Relaxed structures: I4/mcm Fe2B(001) on Fm-3m ZrN(100)

2 cells of Fe2B(001) on 5 of ZrN(100), with [110] along [01-3]; the film is strained by +0.8% and +0.8% in the plane and −0.9% along its normal. The learned potential PET-MAD placed the film on the substrate, for up to three pairs of terminations. DFT then relaxed up to 6 Å on each side of the interface, with the rest of the substrate held and the rest of the film rigid, and the same atoms of each slab alone.

The interface (24 B, 48 Fe, 30 N and 30 Zr atoms), relaxed in r2SCAN+rVV10:
132
Lattice="3.2387 6.4773 0 -6.4773 3.2387 0 0 0 38.4" pbc="T T F"
N -6.473 3.24 6.548
N -3.234 3.24 6.548
N 0.004 3.24 6.548
N -3.234 6.478 6.548
N 0.004 6.478 6.548
Zr -1.618 1.62 6.751
Zr -4.856 4.858 6.751
Zr -1.618 4.858 6.751
Zr 1.621 4.858 6.751
Zr -1.618 8.097 6.751
N -1.617 1.619 8.903
Zr -3.239 3.237 8.936
Zr -0.001 3.237 8.936
N -4.856 4.857 8.903
N -1.617 4.857 8.903
N 1.621 4.857 8.903
Zr -3.239 6.476 8.936
Zr 0 6.476 8.936
Zr 3.238 6.476 8.936
N -1.617 8.096 8.903
N 0 0 11.212
Zr -1.619 1.619 11.212
N -3.239 3.239 11.212
N 0 3.239 11.212
Zr -4.858 4.858 11.212
Zr -1.619 4.858 11.212
Zr 1.619 4.858 11.212
N -3.239 6.477 11.212
N 0 6.477 11.212
Zr -1.619 8.097 11.212
Zr 0 0 13.502
N -1.619 1.619 13.502
Zr -3.239 3.239 13.502
Zr 0 3.239 13.502
N -4.858 4.858 13.502
N -1.619 4.858 13.502
N 1.619 4.858 13.502
Zr -3.239 6.477 13.502
Zr 0 6.477 13.502
N -1.619 8.097 13.502
N 0 0 15.838
Zr -1.624 1.639 15.84
Zr -4.838 4.863 15.84
Zr 1.6 4.853 15.84
Zr -1.614 8.077 15.84
N -3.238 3.243 15.883
N -0.004 3.24 15.883
Zr -1.619 4.858 15.879
N -3.235 6.477 15.883
N -0.001 6.474 15.883
N -1.577 1.623 17.97
N -4.855 4.816 17.97
N 1.617 4.901 17.97
N -1.661 8.094 17.97
N -1.619 4.859 18.132
Zr 0 0 18.17
Zr -3.263 3.188 18.413
Zr 0.052 3.214 18.413
Zr -3.29 6.503 18.412
Zr 0.026 6.529 18.412
B -1.619 4.859 19.662
B -3.237 1.621 20.396
B -4.856 6.479 20.396
B -6.475 3.24 20.558
Fe -1.904 3.082 21.067
Fe 0.16 4.573 21.067
Fe -3.395 5.146 21.067
Fe -1.331 6.638 21.067
Fe 0.285 1.893 21.174
Fe -4.584 2.957 21.174
Fe 1.349 6.763 21.173
Fe -3.52 7.826 21.174
B -3.237 1.621 22.21
B -4.856 6.479 22.21
B -6.475 3.24 22.338
B -1.617 4.86 22.366
Fe -1.361 1.374 23.267
Fe -2.96 3.49 23.265
Fe -0.248 3.518 23.265
Fe -5.103 4.603 23.267
Fe 1.868 5.117 23.267
Fe -2.987 6.202 23.265
Fe -0.275 6.229 23.265
Fe -1.874 8.345 23.267
B -6.475 3.241 24.296
B -1.617 4.86 24.319
B -3.237 1.621 24.352
B -4.856 6.479 24.352
Fe 0.274 1.89 25.372
Fe -4.588 2.968 25.372
Fe -1.89 2.972 25.372
Fe 0.271 4.588 25.372
Fe -3.506 5.132 25.372
Fe -1.345 6.748 25.372
Fe 1.352 6.752 25.372
Fe -3.509 7.83 25.372
B 0.002 0.002 26.42
B -3.237 1.621 26.42
B 1.621 3.241 26.42
B -1.618 4.86 26.42
Fe -1.349 1.349 27.467
Fe -2.965 3.509 27.467
Fe -0.267 3.513 27.467
Fe -5.128 4.591 27.467
Fe 1.893 5.129 27.467
Fe -2.968 6.207 27.467
Fe -0.27 6.211 27.467
Fe -1.886 8.371 27.467
B 0.002 0.002 28.514
B -3.237 1.621 28.514
B 1.621 3.241 28.514
B -1.618 4.86 28.514
Fe 0.274 1.89 29.562
Fe -4.588 2.968 29.562
Fe -1.89 2.972 29.562
Fe 0.271 4.588 29.562
Fe -3.506 5.132 29.562
Fe -1.345 6.748 29.562
Fe 1.352 6.752 29.562
Fe -3.509 7.83 29.562
B 0.002 0.002 30.609
B -3.237 1.621 30.609
B 1.621 3.241 30.609
B -1.618 4.86 30.609
Fe -1.349 1.349 31.656
Fe -2.965 3.509 31.656
Fe -0.267 3.513 31.656
Fe -5.128 4.591 31.656
Fe 1.893 5.129 31.656
Fe -2.968 6.207 31.656
Fe -0.27 6.211 31.656
Fe -1.886 8.371 31.656

The strained slab of I4/mcm Fe2B(001) alone (24 B and 48 Fe atoms), relaxed in r2SCAN+rVV10:
72
Lattice="3.2387 6.4773 0 -6.4773 3.2387 0 0 0 25.6" pbc="T T F"
B -3.235 1.623 7.368
B -6.473 3.242 7.368
B -1.615 4.862 7.368
B -4.854 6.481 7.368
Fe 0.29 1.885 8.036
Fe -4.592 2.957 8.036
Fe -1.901 2.981 8.036
Fe 0.266 4.576 8.036
Fe -3.497 5.147 8.036
Fe -1.329 6.743 8.036
Fe 1.361 6.767 8.036
Fe -3.52 7.838 8.036
B -3.235 1.623 9.208
B -6.474 3.243 9.208
B -1.616 4.862 9.208
B -4.854 6.481 9.208
Fe -1.347 1.351 10.179
Fe -2.963 3.511 10.179
Fe -0.265 3.514 10.179
Fe -5.126 4.593 10.179
Fe 1.895 5.131 10.179
Fe -2.966 6.209 10.179
Fe -0.268 6.212 10.179
Fe -1.885 8.372 10.179
B -3.235 1.623 11.224
B -6.474 3.242 11.224
B -1.616 4.862 11.224
B -4.854 6.481 11.224
Fe 0.276 1.891 12.276
Fe -4.586 2.97 12.276
Fe -1.888 2.973 12.276
Fe 0.272 4.589 12.276
Fe -3.504 5.134 12.276
Fe -1.344 6.749 12.276
Fe 1.354 6.753 12.276
Fe -3.507 7.831 12.276
B -3.235 1.623 13.324
B -6.474 3.242 13.324
B -1.616 4.861 13.324
B -4.854 6.481 13.324
Fe -1.347 1.351 14.371
Fe -2.963 3.511 14.371
Fe -0.265 3.514 14.371
Fe -5.127 4.593 14.371
Fe 1.895 5.13 14.371
Fe -2.966 6.208 14.371
Fe -0.269 6.212 14.371
Fe -1.885 8.372 14.371
B -3.235 1.623 15.418
B -6.474 3.242 15.418
B -1.616 4.861 15.418
B -4.854 6.481 15.418
Fe 0.276 1.891 16.466
Fe -4.586 2.97 16.466
Fe -1.888 2.973 16.466
Fe 0.272 4.589 16.466
Fe -3.504 5.134 16.466
Fe -1.344 6.749 16.466
Fe 1.354 6.753 16.466
Fe -3.507 7.831 16.466
B -3.235 1.623 17.513
B -6.474 3.242 17.513
B -1.616 4.861 17.513
B -4.854 6.481 17.513
Fe -1.347 1.351 18.56
Fe -2.963 3.511 18.56
Fe -0.265 3.514 18.56
Fe -5.127 4.593 18.56
Fe 1.895 5.13 18.56
Fe -2.966 6.208 18.56
Fe -0.269 6.212 18.56
Fe -1.885 8.372 18.56

The interface (24 B, 48 Fe, 30 N and 30 Zr atoms), relaxed in r2SCAN+rVV10:
132
Lattice="3.2387 6.4773 0 -6.4773 3.2387 0 0 0 40.32" pbc="T T F"
N -6.473 3.24 7.426
N -3.234 3.24 7.426
N 0.004 3.24 7.426
N -3.234 6.478 7.426
N 0.004 6.478 7.426
Zr -1.618 1.62 7.63
Zr -4.856 4.858 7.63
Zr -1.618 4.858 7.63
Zr 1.621 4.858 7.63
Zr -1.618 8.097 7.63
N -1.617 1.619 9.782
Zr -3.239 3.237 9.814
Zr -0.001 3.237 9.814
N -4.856 4.857 9.782
N -1.617 4.857 9.782
N 1.621 4.857 9.782
Zr -3.239 6.476 9.814
Zr 0 6.476 9.814
Zr 3.238 6.476 9.814
N -1.617 8.096 9.782
N 0 0 12.091
Zr -1.619 1.619 12.091
N -3.239 3.239 12.091
N 0 3.239 12.091
Zr -4.858 4.858 12.091
Zr -1.619 4.858 12.091
Zr 1.619 4.858 12.091
N -3.239 6.477 12.091
N 0 6.477 12.091
Zr -1.619 8.097 12.091
Zr 0 0 14.381
N -1.619 1.619 14.381
Zr -3.239 3.239 14.381
Zr 0 3.239 14.381
N -4.858 4.858 14.381
N -1.619 4.858 14.381
N 1.619 4.858 14.381
Zr -3.239 6.477 14.381
Zr 0 6.477 14.381
N -1.619 8.097 14.381
N -0.001 0.003 16.705
Zr -1.639 1.617 16.682
N -3.237 3.243 16.706
N -0.003 3.245 16.708
Zr -4.857 4.864 16.664
Zr -1.602 4.87 16.686
Zr 1.612 4.881 16.684
N -3.238 6.484 16.708
Zr -1.613 8.082 16.683
N 0 6.482 16.758
N -4.858 4.867 18.839
N -1.64 1.651 18.923
N -1.603 4.83 18.911
N 1.648 4.888 18.925
N -1.648 8.089 18.921
Zr 0.009 0.025 19.003
Zr 0.017 3.233 19.012
Zr -3.256 3.25 19.006
Zr -3.248 6.467 19.015
Zr -0.002 6.475 19.247
Fe -2.717 1.97 21.435
Fe 2.011 5.913 21.43
Fe -0.495 4.431 21.455
Fe -2.004 6.928 21.46
Fe -0.253 1.742 21.63
Fe -5.022 2.923 21.624
Fe -2.965 4.645 21.635
Fe -4.685 6.69 21.64
B 0.007 6.439 21.908
B -4.848 4.806 22.635
B -1.611 3.197 22.719
B -3.237 8.052 22.719
Fe -1.953 1.219 23.579
Fe -1.278 5.171 23.587
Fe 1.266 5.156 23.58
Fe -1.259 7.72 23.585
Fe 0.298 2.929 23.658
Fe -6.21 3.486 23.654
Fe -3.523 3.455 23.66
Fe -3.498 6.143 23.663
B -1.614 3.195 24.619
B -3.236 8.054 24.619
B -4.853 4.813 24.708
B 0.004 6.436 24.835
Fe -0.284 1.836 25.733
Fe -2.945 1.861 25.737
Fe -5.114 2.907 25.732
Fe -0.284 4.533 25.736
Fe -2.945 4.556 25.733
Fe 1.907 6.147 25.736
Fe -4.595 6.724 25.734
Fe -1.898 6.724 25.737
B -1.615 3.197 26.792
B -4.853 4.816 26.792
B 0.005 6.436 26.792
B -3.234 8.055 26.792
Fe -1.887 1.309 27.84
Fe 0.273 2.925 27.84
Fe -6.201 3.466 27.84
Fe -3.503 3.469 27.84
Fe -1.343 5.085 27.84
Fe 1.355 5.088 27.84
Fe -3.506 6.167 27.84
Fe -1.346 7.783 27.84
B -1.615 3.197 28.887
B -4.853 4.816 28.887
B 0.005 6.436 28.887
B -3.234 8.055 28.887
Fe -2.962 1.846 29.934
Fe -0.264 1.85 29.934
Fe -5.126 2.928 29.934
Fe -2.966 4.544 29.934
Fe -0.268 4.548 29.934
Fe 1.892 6.163 29.934
Fe -4.581 6.704 29.934
Fe -1.884 6.708 29.934
B -1.615 3.197 30.982
B -4.853 4.816 30.982
B 0.005 6.436 30.982
B -3.234 8.055 30.982
Fe -1.887 1.309 32.029
Fe 0.273 2.925 32.029
Fe -6.201 3.466 32.029
Fe -3.503 3.469 32.029
Fe -1.343 5.085 32.029
Fe 1.355 5.088 32.029
Fe -3.506 6.167 32.029
Fe -1.346 7.783 32.029
B -1.615 3.197 33.076
B -4.853 4.816 33.076
B 0.005 6.436 33.076
B -3.234 8.055 33.076

The strained slab of I4/mcm Fe2B(001) alone (24 B and 48 Fe atoms), relaxed in r2SCAN+rVV10:
72
Lattice="3.2387 6.4773 0 -6.4773 3.2387 0 0 0 25.6" pbc="T T F"
Fe -2.922 1.861 7.034
Fe -0.246 1.922 7.034
Fe -5.165 2.981 7.034
Fe -2.984 4.538 7.034
Fe -0.307 4.6 7.034
Fe 1.874 6.158 7.034
Fe -4.541 6.719 7.034
Fe -1.865 6.78 7.034
B -1.615 3.231 8.086
B -4.853 4.85 8.085
B 0.005 6.469 8.085
B -3.234 8.089 8.086
Fe -1.888 1.343 9.122
Fe 0.273 2.957 9.122
Fe -6.199 3.499 9.122
Fe -3.502 3.504 9.122
Fe -1.341 5.118 9.122
Fe 1.356 5.123 9.122
Fe -3.508 6.201 9.122
Fe -1.346 7.815 9.122
B -1.615 3.231 10.175
B -4.853 4.85 10.176
B 0.005 6.469 10.176
B -3.234 8.088 10.175
Fe -2.964 1.881 11.225
Fe -0.266 1.881 11.225
Fe -5.123 2.961 11.225
Fe -2.964 4.58 11.225
Fe -0.265 4.58 11.225
Fe 1.894 6.199 11.225
Fe -4.584 6.739 11.225
Fe -1.885 6.739 11.225
B -1.615 3.231 12.276
B -4.853 4.85 12.276
B 0.005 6.469 12.276
B -3.234 8.088 12.276
Fe -1.887 1.342 13.324
Fe 0.273 2.958 13.324
Fe -6.201 3.499 13.324
Fe -3.503 3.503 13.324
Fe -1.343 5.119 13.324
Fe 1.355 5.122 13.324
Fe -3.506 6.2 13.324
Fe -1.346 7.816 13.324
B -1.615 3.231 14.371
B -4.853 4.85 14.371
B 0.005 6.469 14.371
B -3.234 8.088 14.371
Fe -2.962 1.88 15.418
Fe -0.264 1.883 15.418
Fe -5.126 2.962 15.418
Fe -2.965 4.578 15.418
Fe -0.268 4.581 15.418
Fe 1.892 6.197 15.418
Fe -4.581 6.738 15.418
Fe -1.884 6.741 15.418
B -1.615 3.231 16.466
B -4.853 4.85 16.466
B 0.005 6.469 16.466
B -3.234 8.088 16.466
Fe -1.887 1.342 17.513
Fe 0.273 2.958 17.513
Fe -6.201 3.499 17.513
Fe -3.503 3.503 17.513
Fe -1.343 5.119 17.513
Fe 1.355 5.122 17.513
Fe -3.506 6.2 17.513
Fe -1.346 7.816 17.513
B -1.615 3.231 18.56
B -4.853 4.85 18.56
B 0.005 6.469 18.56
B -3.234 8.088 18.56

The interface (24 B, 48 Fe, 30 N and 30 Zr atoms), relaxed in r2SCAN+rVV10:
132
Lattice="3.2387 6.4773 0 -6.4773 3.2387 0 0 0 40.32" pbc="T T F"
N -6.473 3.24 7.03
N -3.234 3.24 7.03
N 0.004 3.24 7.03
N -3.234 6.478 7.03
N 0.004 6.478 7.03
Zr -1.618 1.62 7.233
Zr -4.856 4.858 7.233
Zr -1.618 4.858 7.233
Zr 1.621 4.858 7.233
Zr -1.618 8.097 7.233
N -1.617 1.619 9.385
Zr -3.239 3.237 9.418
Zr -0.001 3.237 9.418
N -4.856 4.857 9.385
N -1.617 4.857 9.385
N 1.621 4.857 9.385
Zr -3.239 6.476 9.418
Zr 0 6.476 9.418
Zr 3.238 6.476 9.418
N -1.617 8.096 9.385
N 0 0 11.694
Zr -1.619 1.619 11.694
N -3.239 3.239 11.694
N 0 3.239 11.694
Zr -4.858 4.858 11.694
Zr -1.619 4.858 11.694
Zr 1.619 4.858 11.694
N -3.239 6.477 11.694
N 0 6.477 11.694
Zr -1.619 8.097 11.694
Zr 0 0 13.985
N -1.619 1.619 13.985
Zr -3.239 3.239 13.985
Zr 0 3.239 13.985
N -4.858 4.858 13.985
N -1.619 4.858 13.985
N 1.619 4.858 13.985
Zr -3.239 6.477 13.985
Zr 0 6.477 13.985
N -1.619 8.097 13.985
Zr -1.619 1.634 16.321
Zr -4.845 4.859 16.321
Zr -1.619 4.857 16.348
Zr 1.606 4.858 16.321
Zr -1.618 8.084 16.321
N 0 0 16.356
N -3.237 3.239 16.366
N 0 3.24 16.366
N -3.238 6.476 16.367
N -0.001 6.477 16.367
N -1.564 1.617 18.465
N -4.861 4.803 18.466
N -1.62 4.859 18.535
N 1.623 4.911 18.466
N -1.672 8.101 18.467
Zr -6.476 3.24 18.664
Zr -3.23 3.206 18.84
Zr 0.032 3.244 18.843
Zr -3.268 6.47 18.831
Zr -0.004 6.506 18.833
B -4.84 6.464 20.871
B 0.017 8.082 20.871
Fe 0.3 1.785 21.611
Fe -4.657 2.942 21.615
Fe -1.875 3.034 21.622
Fe 0.206 4.568 21.624
Fe -3.409 5.119 21.623
Fe -1.323 6.65 21.626
Fe 1.457 6.743 21.612
Fe -3.501 7.899 21.616
B -4.84 6.462 22.659
B 0.019 8.081 22.659
B -1.601 4.841 22.79
B -3.22 9.7 22.806
Fe -1.355 1.339 23.747
Fe -5.105 4.596 23.747
Fe 1.903 5.089 23.747
Fe -1.847 8.346 23.748
Fe -2.959 3.478 23.758
Fe -0.236 3.484 23.759
Fe -2.966 6.2 23.758
Fe -0.243 6.208 23.758
B -1.601 4.842 24.772
B -4.84 6.462 24.846
B 0.019 8.081 24.846
B -3.22 9.7 24.764
Fe 0.284 1.869 25.857
Fe -4.575 2.958 25.857
Fe -1.863 2.957 25.861
Fe 0.285 4.58 25.861
Fe -3.487 5.105 25.86
Fe -1.339 6.728 25.86
Fe 1.373 6.728 25.857
Fe -3.486 7.816 25.857
B -1.601 4.843 26.911
B -4.84 6.462 26.911
B 0.018 8.081 26.911
B -3.22 9.7 26.911
Fe -1.332 1.332 27.958
Fe -2.948 3.492 27.958
Fe -0.251 3.495 27.958
Fe -5.112 4.574 27.958
Fe 1.91 5.111 27.958
Fe -2.952 6.19 27.958
Fe -0.254 6.193 27.958
Fe -1.87 8.353 27.958
B -1.601 4.843 29.005
B -4.84 6.462 29.005
B 0.018 8.081 29.005
B -3.22 9.7 29.005
Fe 0.29 1.873 30.053
Fe -4.571 2.951 30.053
Fe -1.873 2.954 30.053
Fe 0.287 4.57 30.053
Fe -3.489 5.115 30.053
Fe -1.329 6.731 30.053
Fe 1.369 6.734 30.053
Fe -3.493 7.812 30.053
B -1.601 4.843 31.1
B -4.84 6.462 31.1
B 0.018 8.081 31.1
B -3.22 9.7 31.1
Fe -1.332 1.332 32.147
Fe -2.948 3.492 32.147
Fe -0.251 3.495 32.147
Fe -5.112 4.574 32.147
Fe 1.91 5.111 32.147
Fe -2.952 6.19 32.147
Fe -0.254 6.193 32.147
Fe -1.87 8.353 32.147
B -1.601 4.843 33.195
B -3.22 9.7 33.195

The strained slab of I4/mcm Fe2B(001) alone (24 B and 48 Fe atoms), relaxed in r2SCAN+rVV10:
72
Lattice="3.2387 6.4773 0 -6.4773 3.2387 0 0 0 25.6" pbc="T T F"
B -4.839 6.462 6.836
B 0.019 8.081 6.835
Fe 0.324 1.843 7.546
Fe -4.599 2.917 7.546
Fe -1.905 2.982 7.546
Fe 0.259 4.537 7.546
Fe -3.46 5.147 7.546
Fe -1.296 6.701 7.546
Fe 1.398 6.767 7.546
Fe -3.524 7.84 7.546
B -1.601 4.842 8.627
B -4.84 6.462 8.649
B 0.019 8.081 8.649
B -3.22 9.7 8.627
Fe -1.331 1.334 9.647
Fe -2.951 3.492 9.647
Fe -0.251 3.492 9.647
Fe -5.109 4.573 9.647
Fe 1.907 5.111 9.647
Fe -2.951 6.192 9.647
Fe -0.251 6.192 9.647
Fe -1.87 8.35 9.647
B -1.601 4.842 10.674
B -4.84 6.461 10.697
B 0.019 8.081 10.697
B -3.22 9.7 10.674
Fe 0.287 1.874 11.747
Fe -4.569 2.955 11.747
Fe -1.869 2.952 11.747
Fe 0.289 4.574 11.747
Fe -3.491 5.11 11.747
Fe -1.333 6.732 11.747
Fe 1.367 6.73 11.747
Fe -3.488 7.81 11.747
B -1.601 4.842 12.8
B -4.84 6.462 12.8
B 0.018 8.081 12.8
B -3.22 9.7 12.8
Fe -1.332 1.331 13.847
Fe -2.948 3.492 13.847
Fe -0.25 3.495 13.847
Fe -5.112 4.574 13.847
Fe 1.91 5.111 13.847
Fe -2.952 6.189 13.847
Fe -0.254 6.193 13.847
Fe -1.87 8.353 13.847
B -1.601 4.842 14.895
B -4.84 6.462 14.895
B 0.018 8.081 14.895
B -3.22 9.7 14.895
Fe 0.291 1.872 15.942
Fe -4.571 2.951 15.942
Fe -1.873 2.954 15.942
Fe 0.287 4.57 15.942
Fe -3.489 5.114 15.942
Fe -1.329 6.73 15.942
Fe 1.369 6.734 15.942
Fe -3.493 7.812 15.942
B -1.601 4.842 16.989
B -4.84 6.462 16.989
B 0.018 8.081 16.989
B -3.22 9.7 16.989
Fe -1.332 1.331 18.037
Fe -2.948 3.492 18.037
Fe -0.25 3.495 18.037
Fe -5.112 4.574 18.037
Fe 1.91 5.111 18.037
Fe -2.952 6.189 18.037
Fe -0.254 6.193 18.037
Fe -1.87 8.353 18.037
B -1.601 4.842 19.084
B -3.22 9.7 19.084
